Relaxed structures from a DFT study of an adlayer of cod on Rh(111)

They can include metastable forms and reference structures, such as a clean host or a free molecule. Learned potentials proposed many of the starting structures, and made any amorphous part.

A slab (C40H60Rh64), relaxed in rev-vdW-DF2 with the first 32 atoms held:
164
Lattice="10.7803 0 0 -5.3901 9.336 0 0 0 27.5" pbc="T T F"
Rh 0 1.556 6
Rh 2.695 1.556 6
Rh 5.39 1.556 6
Rh 8.085 1.556 6
Rh -1.347 3.89 6
Rh 1.347 3.89 6
Rh 4.043 3.89 6
Rh 6.738 3.89 6
Rh -2.695 6.224 6
Rh 0 6.224 6
Rh 2.695 6.224 6
Rh 5.39 6.224 6
Rh -4.043 8.558 6
Rh -1.348 8.558 6
Rh 1.348 8.558 6
Rh 4.043 8.558 6
Rh 1.347 0.778 8.2
Rh 4.043 0.778 8.2
Rh 6.738 0.778 8.2
Rh 9.433 0.778 8.2
Rh 0 3.112 8.2
Rh 2.695 3.112 8.2
Rh 5.39 3.112 8.2
Rh 8.085 3.112 8.2
Rh -1.347 5.446 8.2
Rh 1.347 5.446 8.2
Rh 4.043 5.446 8.2
Rh 6.738 5.446 8.2
Rh -2.695 7.78 8.2
Rh 0 7.78 8.2
Rh 2.695 7.78 8.2
Rh 5.39 7.78 8.2
Rh 0.007 0.017 10.335
Rh 8.08 0.012 10.33
Rh 2.702 0.005 10.368
Rh 5.384 0.01 10.379
Rh 1.369 2.344 10.386
Rh 4.04 2.328 10.414
Rh 6.718 2.337 10.367
Rh -1.344 2.373 10.375
Rh -2.697 4.685 10.41
Rh -0.006 4.668 10.386
Rh 2.694 4.655 10.376
Rh 5.386 4.675 10.398
Rh -1.368 7.002 10.384
Rh 1.334 7.003 10.361
Rh 4.046 6.977 10.362
Rh 6.735 6.982 10.397
Rh -0.005 1.57 12.481
Rh 8.102 1.585 12.484
Rh 6.775 3.897 12.52
Rh -0.038 6.239 12.5
Rh 2.694 6.17 12.473
Rh 1.377 8.528 12.547
Rh -4.089 8.559 12.473
Rh -1.379 8.57 12.538
Rh 4.024 8.605 12.46
Rh 1.308 3.879 12.648
Rh 4.093 3.905 12.628
Rh 2.656 1.506 12.712
Rh 5.457 1.564 12.679
Rh -1.364 3.97 12.822
Rh 5.35 6.235 12.799
Rh -2.762 6.21 12.875
C 3.44 8.745 14.44
H 0.253 2.505 14.55
H 6.803 3.099 14.459
H 6.172 7.772 14.457
H -2.772 8.009 14.494
H 4.219 7.998 14.534
C 2.098 8.208 14.497
C -2.002 8.775 14.537
C 5.831 2.525 14.573
H 3.748 2.828 14.613
C 4.655 3.423 14.59
C 0.532 3.576 14.613
H 2.852 6.222 14.637
C 2.799 0.758 14.745
H 1.091 6.317 14.65
C 5.93 6.741 14.83
H 9.944 1.146 14.935
C -0.712 4.317 14.885
H 7.109 4.941 14.928
C 7.221 6.028 14.947
H -0.07 9.133 14.948
H 8.206 1.32 15.037
H -0.54 5.399 14.985
C 1.992 6.823 15.033
H -0.437 7.441 15.032
H 1.44 8.874 15.039
H 3.536 1.419 15.2
H -4.513 9.305 15.188
C 9.035 0.627 15.256
H 2.429 3.034 15.316
C -0.787 8.432 15.348
C 1.572 0.7 15.619
H 6.494 0.807 15.627
H 1.032 1.631 15.603
C 1.642 3.708 15.627
H 2.073 4.697 15.59
H 4.101 5.234 15.565
H 9.078 2.701 15.73
C 4.673 4.335 15.782
C 5.945 1.711 15.871
H 8.179 4.168 15.878
H -1.685 6.252 15.935
H 4.094 7.2 15.924
C -1.603 3.748 15.999
H 5.705 4.638 15.951
C -2.725 6.504 16.137
H -2.767 7.584 16.143
H 4.946 1.388 16.156
C 5.147 7.093 16.16
H 5.48 8.113 16.34
C 1.931 6.705 16.575
C 9.181 0.41 16.776
H 0.916 6.364 16.82
H 7.64 2.564 16.865
H 3.744 2.699 16.865
H 2.551 5.848 16.87
C -0.645 8.462 16.902
H 10.211 0.107 16.973
H 0.411 2.606 17.001
H 0.44 8.515 17.035
C 1.803 0.31 17.103
C 1.257 3.291 17.073
C 4.114 3.704 17.086
H 9.133 1.402 17.222
C 6.689 2.132 17.152
H -3.631 8.562 17.169
H -0.912 7.481 17.325
H 3.251 4.291 17.388
H 2.07 2.69 17.468
H 5.57 5.431 17.539
H 6.961 1.167 17.608
C -1.367 3.725 17.592
C -2.961 6.073 17.628
C 5.13 6.422 17.564
C 2.26 7.749 17.596
H 0.928 0.652 17.675
H 7.271 5.123 17.655
C 2.957 8.89 17.679
C 4.215 0.177 17.826
C 2.998 0.719 17.902
H -1.094 2.697 17.862
H 4.088 6.291 17.866
H -1.961 5.882 18.002
H 8.439 3.863 18.057
C 0.925 4.318 18.09
C 6.123 2.905 18.29
C 4.989 3.596 18.291
C -0.363 4.55 18.333
H 4.941 0.516 18.573
C -3.59 6.994 18.631
C 5.866 7.149 18.633
H 1.848 7.426 18.564
H 2.836 1.435 18.714
H 1.714 4.803 18.674
H 3.009 9.282 18.705
H -0.679 5.212 19.144
H 6.715 2.849 19.212
H 4.662 4.093 19.211
H -2.942 7.511 19.344
H 5.341 7.79 19.347

A slab (C40H60Rh64), relaxed in rev-vdW-DF2 with the first 32 atoms held:
164
Lattice="10.7803 0 0 -5.3901 9.336 0 0 0 27.5" pbc="T T F"
Rh 0 1.556 6
Rh 2.695 1.556 6
Rh 5.39 1.556 6
Rh 8.085 1.556 6
Rh -1.347 3.89 6
Rh 1.347 3.89 6
Rh 4.043 3.89 6
Rh 6.738 3.89 6
Rh -2.695 6.224 6
Rh 0 6.224 6
Rh 2.695 6.224 6
Rh 5.39 6.224 6
Rh -4.043 8.558 6
Rh -1.348 8.558 6
Rh 1.348 8.558 6
Rh 4.043 8.558 6
Rh 1.347 0.778 8.2
Rh 4.043 0.778 8.2
Rh 6.738 0.778 8.2
Rh 9.433 0.778 8.2
Rh 0 3.112 8.2
Rh 2.695 3.112 8.2
Rh 5.39 3.112 8.2
Rh 8.085 3.112 8.2
Rh -1.347 5.446 8.2
Rh 1.347 5.446 8.2
Rh 4.043 5.446 8.2
Rh 6.738 5.446 8.2
Rh -2.695 7.78 8.2
Rh 0 7.78 8.2
Rh 2.695 7.78 8.2
Rh 5.39 7.78 8.2
Rh 8.074 0.004 10.332
Rh -2.694 4.678 10.342
Rh 5.37 4.658 10.344
Rh 0.014 0.025 10.369
Rh 2.7 0.015 10.395
Rh -1.331 2.325 10.355
Rh 1.361 2.33 10.425
Rh 4.011 2.324 10.419
Rh 6.709 2.334 10.353
Rh 0.019 4.667 10.36
Rh 2.689 4.682 10.428
Rh -4.039 7.021 10.355
Rh -1.347 7.014 10.398
Rh 1.342 6.992 10.391
Rh 4.029 6.998 10.37
Rh -0.022 9.325 10.36
Rh 5.33 1.548 12.545
Rh 8.084 1.576 12.47
Rh -1.388 3.89 12.452
Rh 3.999 3.88 12.539
Rh 6.746 3.877 12.521
Rh 0.013 6.217 12.5
Rh 5.365 6.25 12.46
Rh -4.056 8.622 12.52
Rh 4.033 8.608 12.475
Rh -2.766 6.22 12.586
Rh 1.367 8.635 12.553
Rh 1.332 3.869 12.669
Rh -0.051 1.609 12.802
Rh -1.3 8.503 12.783
Rh 2.735 6.309 12.994
Rh 2.64 1.57 13.25
H -2.696 9.099 13.656
C 6.12 0.177 14.333
H 5.462 1.168 14.292
H -0.867 5.3 14.298
H 6.045 6.217 14.348
H -1.485 3.12 14.395
C 7.067 5.788 14.447
C 6.926 4.331 14.545
C 0.545 3.733 14.638
H 4.806 4.364 14.593
C -0.486 2.671 14.661
C 3.883 6.939 14.716
H 0.18 7.468 14.665
H 5.576 8.233 14.666
C -0.252 8.47 14.709
H 4.067 9.12 14.701
H 7.868 1.276 14.757
H 0.75 5.838 14.829
H 7.794 3.833 14.998
C -0.013 5.075 14.997
H 4.529 6.103 14.971
H 5.491 2.851 15.051
C 4.561 8.217 15.097
H 1.419 3.476 15.236
C 5.642 3.916 15.182
C 2.585 6.671 15.202
C 7.185 0.616 15.334
C 2.541 1.453 15.285
H -1.958 6.582 15.271
H 1.898 7.505 15.307
H -3.303 7.628 15.325
H 3.426 3.341 15.48
C -3.015 6.59 15.51
H -4.058 9.116 15.458
H 2.381 9.095 15.667
H 9.384 1.126 15.822
C 1.914 0.504 16.008
C -0.665 1.914 15.973
H 3.191 4.844 15.959
C 3.265 2.467 16.112
H -1.842 8.306 16.107
C -0.843 8.707 16.076
H 4.426 0.439 16.202
H 0.29 1.423 16.174
H 5.771 1.887 16.301
H -1.63 4.73 16.307
C 2.554 5.655 16.303
H 4.261 2.09 16.362
C -0.655 5.224 16.387
H 1.565 5.237 16.438
H 5.35 5.492 16.536
H -0.844 6.283 16.493
C 6.725 1.436 16.559
H 7.395 2.292 16.624
C 5.471 4.407 16.633
C 4.701 8.238 16.643
H 5.095 7.247 16.896
H 5.47 8.96 16.905
H 4.535 4.025 17.037
C -3.216 6.362 17.048
H 0.787 7.555 17.002
H 8.726 3.164 17.076
H 1.527 2.486 17.34
C -1.138 2.599 17.291
H 6.637 6.873 17.329
C -0.078 8.164 17.315
C 2.545 2.861 17.421
H 2.414 3.934 17.419
C 2.181 0.17 17.48
H -2.416 6.942 17.519
H -3.307 8.43 17.522
C 6.529 4.188 17.648
C 3.548 8.479 17.552
H 3.237 0.379 17.679
C -0.043 4.761 17.657
C 3.036 6.075 17.741
C 7.519 5.067 17.794
H 8.728 0.164 17.863
C 6.512 0.918 17.948
H 4.097 5.83 17.87
H -0.725 7.475 17.877
H 9.333 1.779 17.954
C -0.276 3.521 18.088
C 2.845 7.497 18.116
H 6.444 3.341 18.326
H 0.496 5.474 18.285
C 0.401 9.188 18.29
H 2.51 5.438 18.467
H 0.494 1.137 18.587
H -2.509 4.919 18.573
C 1.471 0.671 18.78
H 6.895 1.55 18.756
C 3.041 2.545 18.802
H 2.099 7.743 18.871
H 0.1 3.197 19.063
H 3.802 3.187 19.258
H 0.226 8.99 19.353
H -4.138 9.129 19.41
C 2.412 1.599 19.509
H 2.634 1.423 20.566

A slab (C40H60Rh64), relaxed in rev-vdW-DF2 with the first 32 atoms held:
164
Lattice="10.7803 0 0 -5.3901 9.336 0 0 0 27.5" pbc="T T F"
Rh 0 1.556 6
Rh 2.695 1.556 6
Rh 5.39 1.556 6
Rh 8.085 1.556 6
Rh -1.347 3.89 6
Rh 1.347 3.89 6
Rh 4.043 3.89 6
Rh 6.738 3.89 6
Rh -2.695 6.224 6
Rh 0 6.224 6
Rh 2.695 6.224 6
Rh 5.39 6.224 6
Rh -4.043 8.558 6
Rh -1.348 8.558 6
Rh 1.348 8.558 6
Rh 4.043 8.558 6
Rh 1.347 0.778 8.2
Rh 4.043 0.778 8.2
Rh 6.738 0.778 8.2
Rh 9.433 0.778 8.2
Rh 0 3.112 8.2
Rh 2.695 3.112 8.2
Rh 5.39 3.112 8.2
Rh 8.085 3.112 8.2
Rh -1.347 5.446 8.2
Rh 1.347 5.446 8.2
Rh 4.043 5.446 8.2
Rh 6.738 5.446 8.2
Rh -2.695 7.78 8.2
Rh 0 7.78 8.2
Rh 2.695 7.78 8.2
Rh 5.39 7.78 8.2
Rh 2.697 0.009 10.335
Rh -1.351 7.006 10.338
Rh 5.399 0.023 10.392
Rh 8.077 0.029 10.413
Rh 10.754 0.011 10.368
Rh 1.333 2.327 10.364
Rh 4.053 2.349 10.411
Rh 6.738 2.322 10.414
Rh 9.412 2.322 10.419
Rh -0.002 4.647 10.363
Rh 8.076 4.645 10.364
Rh 2.709 4.672 10.392
Rh 5.382 4.653 10.391
Rh 1.344 7.026 10.358
Rh 4.047 7.02 10.357
Rh 6.731 6.99 10.354
Rh 2.726 1.618 12.481
Rh 1.373 3.889 12.534
Rh 6.692 3.884 12.531
Rh -2.672 6.219 12.53
Rh -0.008 6.225 12.463
Rh 2.673 6.191 12.508
Rh 5.382 6.223 12.501
Rh -4.024 8.566 12.492
Rh -1.346 8.558 12.487
Rh 0.035 1.546 12.61
Rh -1.325 3.919 12.591
Rh 4.032 8.549 12.608
Rh 1.352 8.516 12.668
Rh 5.357 1.545 12.766
Rh 8.023 1.576 12.836
Rh 4.04 3.947 12.997
H 2.105 6.46 14.286
C 2.085 7.611 14.431
H 5.871 0.116 14.545
C 1.036 1.19 14.49
C -2.195 5.89 14.528
H -1.828 8.351 14.547
C -3.869 9.148 14.461
H 1.866 1.923 14.554
C -1.429 4.637 14.573
C 3.472 8.106 14.576
H 6.973 2.964 14.696
H 5.138 6.75 14.686
H 6.663 5.111 14.818
H -1.546 6.718 14.836
C 5.871 1.143 14.931
C 7.161 1.874 14.872
H -2.02 3.788 14.937
H -4.604 8.458 14.879
H 3.359 0.68 14.979
H 0.58 4.087 15.05
H 9.896 0.88 15.09
H 4.017 2.587 15.054
C 3.891 3.668 15.109
H 0.274 5.799 15.06
C -2.517 9.046 15.088
H 3.447 9.082 15.058
H -0.333 2.493 15.347
C 7.322 5.844 15.311
H 6.798 6.792 15.251
C 4.309 7.101 15.335
C -0.165 4.836 15.356
H 3.693 6.208 15.45
C -0.046 1.448 15.482
H 0.226 7.632 15.56
H 2.265 4.98 15.692
C 1.3 7.815 15.72
H 5.888 3.745 15.845
C 2.662 3.974 15.766
H 8.931 2.253 15.878
H 1.399 8.873 15.942
H 5.055 5.262 16.002
C 8.014 1.76 16.149
C 4.94 4.202 16.138
H 4.142 1.374 16.225
H 8.244 0.705 16.342
C 5.217 1.278 16.333
H 1.079 2.89 16.5
H -3.121 7.59 16.458
H 5.619 8.309 16.528
C -2.575 8.527 16.517
H 7.954 4.346 16.585
H 2.603 2.081 16.66
H 5.546 2.237 16.686
C 7.552 5.344 16.748
C 4.89 7.514 16.683
C 2.113 3.048 16.779
H 2.181 6.101 16.78
H -1.574 8.208 16.8
C -0.297 4.748 16.899
C -0.001 1.166 17.033
C 1.756 7.079 16.999
H -0.712 3.749 17.111
H 5.509 6.692 17.075
H 6.589 5.236 17.243
H 9.892 0.554 17.257
H 0.72 4.74 17.277
H 6.955 3.169 17.443
H -0.02 8.646 17.431
H -0.266 2.107 17.539
C 7.703 2.392 17.547
C 5.324 0.386 17.62
H 0.846 6.877 17.566
C 4.72 3.939 17.674
C -2.328 5.986 17.739
C -3.197 9.206 17.699
H 4.301 2.943 17.839
C -1.026 5.71 17.793
C 4.002 7.925 17.806
C 1.078 0.584 17.89
H 8.605 2.934 17.863
C 2.689 7.764 17.942
H 4.34 0.52 18.097
H 5.708 3.903 18.152
C 2.059 3.352 18.335
C 3.928 4.912 18.475
H -2.773 6.628 18.505
H -0.451 6.118 18.632
H -2.707 8.907 18.635
C 6.279 0.702 18.719
C 7.311 1.538 18.705
H 1.018 3.281 18.675
H 4.547 8.35 18.658
H 2.581 2.51 18.822
C 2.669 4.631 18.809
H 4.411 5.818 18.837
H 0.852 0.78 18.946
H 2.256 8.085 18.889
H 2.081 5.306 19.439
H 6.066 0.153 19.646
H 7.904 1.653 19.618

A slab (C40H60Rh64), relaxed in rev-vdW-DF2 with the first 32 atoms held:
164
Lattice="10.7803 0 0 -5.3901 9.336 0 0 0 27.5" pbc="T T F"
Rh 0 1.556 6
Rh 2.695 1.556 6
Rh 5.39 1.556 6
Rh 8.085 1.556 6
Rh -1.347 3.89 6
Rh 1.347 3.89 6
Rh 4.043 3.89 6
Rh 6.738 3.89 6
Rh -2.695 6.224 6
Rh 0 6.224 6
Rh 2.695 6.224 6
Rh 5.39 6.224 6
Rh -4.043 8.558 6
Rh -1.348 8.558 6
Rh 1.348 8.558 6
Rh 4.043 8.558 6
Rh 1.347 0.778 8.2
Rh 4.043 0.778 8.2
Rh 6.738 0.778 8.2
Rh 9.433 0.778 8.2
Rh 0 3.112 8.2
Rh 2.695 3.112 8.2
Rh 5.39 3.112 8.2
Rh 8.085 3.112 8.2
Rh -1.347 5.446 8.2
Rh 1.347 5.446 8.2
Rh 4.043 5.446 8.2
Rh 6.738 5.446 8.2
Rh -2.695 7.78 8.2
Rh 0 7.78 8.2
Rh 2.695 7.78 8.2
Rh 5.39 7.78 8.2
Rh 0.005 9.318 10.35
Rh 2.692 9.315 10.344
Rh -0.002 0.02 10.362
Rh 2.698 0.01 10.373
Rh -1.338 2.348 10.36
Rh 6.731 2.339 10.357
Rh 1.362 2.364 10.398
Rh 4.025 2.353 10.361
Rh -2.688 4.688 10.378
Rh 0.013 4.663 10.39
Rh 2.679 4.652 10.412
Rh 5.383 4.673 10.392
Rh -1.367 6.994 10.383
Rh 1.339 6.988 10.39
Rh 4.03 6.973 10.393
Rh 6.731 6.998 10.397
Rh 8.081 1.542 12.486
Rh 0.059 1.581 12.542
Rh 5.397 1.573 12.487
Rh -1.359 3.887 12.523
Rh 6.757 3.899 12.494
Rh -1.356 8.53 12.491
Rh 4.047 8.54 12.483
Rh -4.035 8.563 12.504
Rh 2.787 1.563 12.646
Rh -0.059 6.233 12.577
Rh 2.676 6.201 12.553
Rh 1.37 8.572 12.616
Rh 4.076 3.913 12.684
Rh 5.404 6.25 12.673
Rh -2.732 6.205 12.863
Rh 1.253 3.925 13.199
H 5.183 1.495 14.217
C 4.038 1.719 14.409
H 2.085 6.171 14.38
C 7.888 1.097 14.494
H -4.74 8.648 14.524
H 2.14 0.27 14.591
C 0.34 1.394 14.57
C 1.653 9.256 14.614
H 8.899 0.758 14.673
C 3.945 3.162 14.691
H 2.909 3.506 14.662
H 5.798 4.998 14.709
H -0.786 5.22 14.72
C -0.045 6.025 14.658
C 5.934 6.084 14.719
H 8.156 3.131 14.842
C 1.304 5.458 14.816
H 6.027 0.185 14.871
H -0.684 1.276 14.901
H 6.53 2.625 14.931
H 3.047 7.759 14.929
C 1.124 0.21 14.995
C 0.802 2.705 14.998
C -3.418 6.34 14.953
H -1.533 7.402 15.006
H 0.019 8.101 15.136
H -3.215 7.387 15.178
C 7.535 2.33 15.269
H 1.804 2.632 15.42
H 3.982 6.403 15.375
C -0.542 7.232 15.431
H -1.765 9.172 15.449
H -1.169 3.128 15.525
C 2.296 8.266 15.548
H 4.962 7.801 15.571
C 3.854 0.874 15.691
H 7.39 4.44 15.732
C 4.976 6.723 15.699
H 4.372 4.773 15.843
H -1.838 5.175 15.871
H 1.605 7.508 15.899
C -0.19 3.234 15.992
C 4.526 3.719 15.976
C -2.898 5.362 16.013
H 5.603 3.592 16.05
H 2.975 1.29 16.184
H 2.208 4.125 16.163
H -0.087 4.288 16.18
C 1.884 5.152 16.22
H 9.268 0.11 16.322
H 5.747 1.617 16.302
H 2.803 5.735 16.3
C -4.249 9.243 16.508
H -3.691 8.314 16.615
C 5.028 0.906 16.689
C 3.092 8.808 16.747
H 0.164 9.292 16.679
C 7.595 2.491 16.828
H 5.505 8.997 16.792
H 8.409 3.187 17.038
C -0.741 7.197 16.983
H 6.711 3.084 17.098
H -0.861 1.585 17.207
H 2.839 3.032 17.187
H -1.083 6.197 17.232
C 5.094 6.35 17.231
H -1.59 7.867 17.193
H 3.601 7.943 17.163
C -0.223 2.464 17.344
H 5.412 5.31 17.284
C 3.846 3.439 17.361
C 1.634 0.83 17.581
C 1.242 5.267 17.637
C -3.089 5.439 17.6
H 4.074 6.357 17.642
H 0.202 4.93 17.67
H 3.685 4.41 17.832
C 7.931 0.199 17.92
C 7.637 1.494 17.935
H 6.956 4.664 17.862
C 1.038 1.964 17.966
C 0.352 7.501 17.96
C 4.788 1.302 18.112
H -0.747 3.091 18.084
H -2.155 5.072 18.052
H 2.5 0.486 18.152
C 5.982 7.08 18.183
H 1.79 4.551 18.261
C 1.278 6.599 18.284
C -3.542 6.655 18.343
C 4.393 2.537 18.405
H 0.359 8.457 18.469
H 5.597 7.935 18.747
H 1.444 2.499 18.831
H 5.036 0.615 18.923
H 7.388 1.952 18.899
H 2.53 9.002 18.875
H 2.048 6.821 19.03
H -2.861 7.142 19.048
H 4.285 2.857 19.448
